Relaxed structures: Fm-3m NaBr(110) on F-43m LiAlGe(110)

1 cell of NaBr(110) on 1 of LiAlGe(110), with [1-10] along [1-10]; the film is strained by +1.0% and +1.0% in the plane and −0.7% along its normal. The learned potential PET-MAD placed the film on the substrate, for up to three pairs of terminations. DFT then relaxed up to 6 Å on each side of the interface, with the rest of the substrate held and the rest of the film rigid, and the same atoms of each slab alone.

The interface (11 Al, 9 Br, 11 Ge, 11 Li and 9 Na atoms), relaxed in r2SCAN+rVV10:
51
Lattice="4.2082 0 0 0 5.9513 0 0 0 53.76" pbc="T T F"
Li 4.207 5.789 6.741
Ge 2.103 1.437 6.962
Al 4.208 2.587 7.522
Al 2.105 0.063 9.106
Ge 0.001 4.513 9.148
Li 2.104 3.006 9.206
Ge 2.104 1.478 11.291
Al 0 2.965 11.264
Li 0.001 5.945 11.274
Al 2.104 0 13.374
Li 2.104 2.976 13.374
Ge 0 4.463 13.374
Li 0 0 15.478
Ge 2.104 1.488 15.478
Al 0 2.976 15.478
Al 2.104 0 17.582
Li 2.104 2.976 17.582
Ge 0 4.463 17.582
Li 0 0 19.686
Ge 2.104 1.488 19.686
Al 0 2.976 19.686
Al 2.104 0 21.79
Li 2.104 2.976 21.79
Ge 0 4.463 21.79
Ge 2.104 1.475 23.892
Al 0 2.958 23.886
Li 0 5.939 23.891
Al 2.104 0.029 26.05
Li 2.104 2.981 25.97
Ge 0 4.487 25.994
Al 4.208 2.687 27.763
Ge 2.104 1.424 28.213
Li 0.001 5.69 28.277
Br 4.203 4.298 30.404
Na 4.201 1.364 30.707
Na 2.098 4.303 32.486
Br 2.097 1.324 32.658
Br 4.201 4.287 34.603
Na 4.201 1.31 34.693
Br 2.096 1.308 36.72
Na 2.096 4.283 36.72
Na 4.2 1.308 38.789
Br 4.2 4.283 38.789
Br 2.096 1.308 40.858
Na 2.096 4.283 40.858
Na 4.198 1.307 42.895
Br 4.201 4.282 42.943
Br 2.096 1.306 44.967
Na 2.103 4.284 45.093
Na 4.197 1.308 46.875
Br 4.207 4.281 47.097

The strained slab of Fm-3m NaBr(110) alone (9 Br and 9 Na atoms), relaxed in r2SCAN+rVV10:
18
Lattice="4.2082 0 0 0 5.9513 0 0 0 30.24" pbc="T T F"
Br 4.202 4.261 6.812
Na 4.195 1.287 7.032
Na 2.097 4.262 8.816
Br 2.093 1.286 8.941
Na 4.198 1.287 11.01
Br 4.199 4.263 10.967
Br 2.094 1.289 13.05
Na 2.094 4.264 13.05
Na 4.199 1.289 15.119
Br 4.199 4.264 15.119
Br 2.094 1.289 17.188
Na 2.094 4.264 17.188
Na 4.196 1.288 19.225
Br 4.199 4.263 19.273
Br 2.094 1.288 21.297
Na 2.101 4.265 21.423
Na 4.195 1.289 23.205
Br 4.205 4.263 23.428
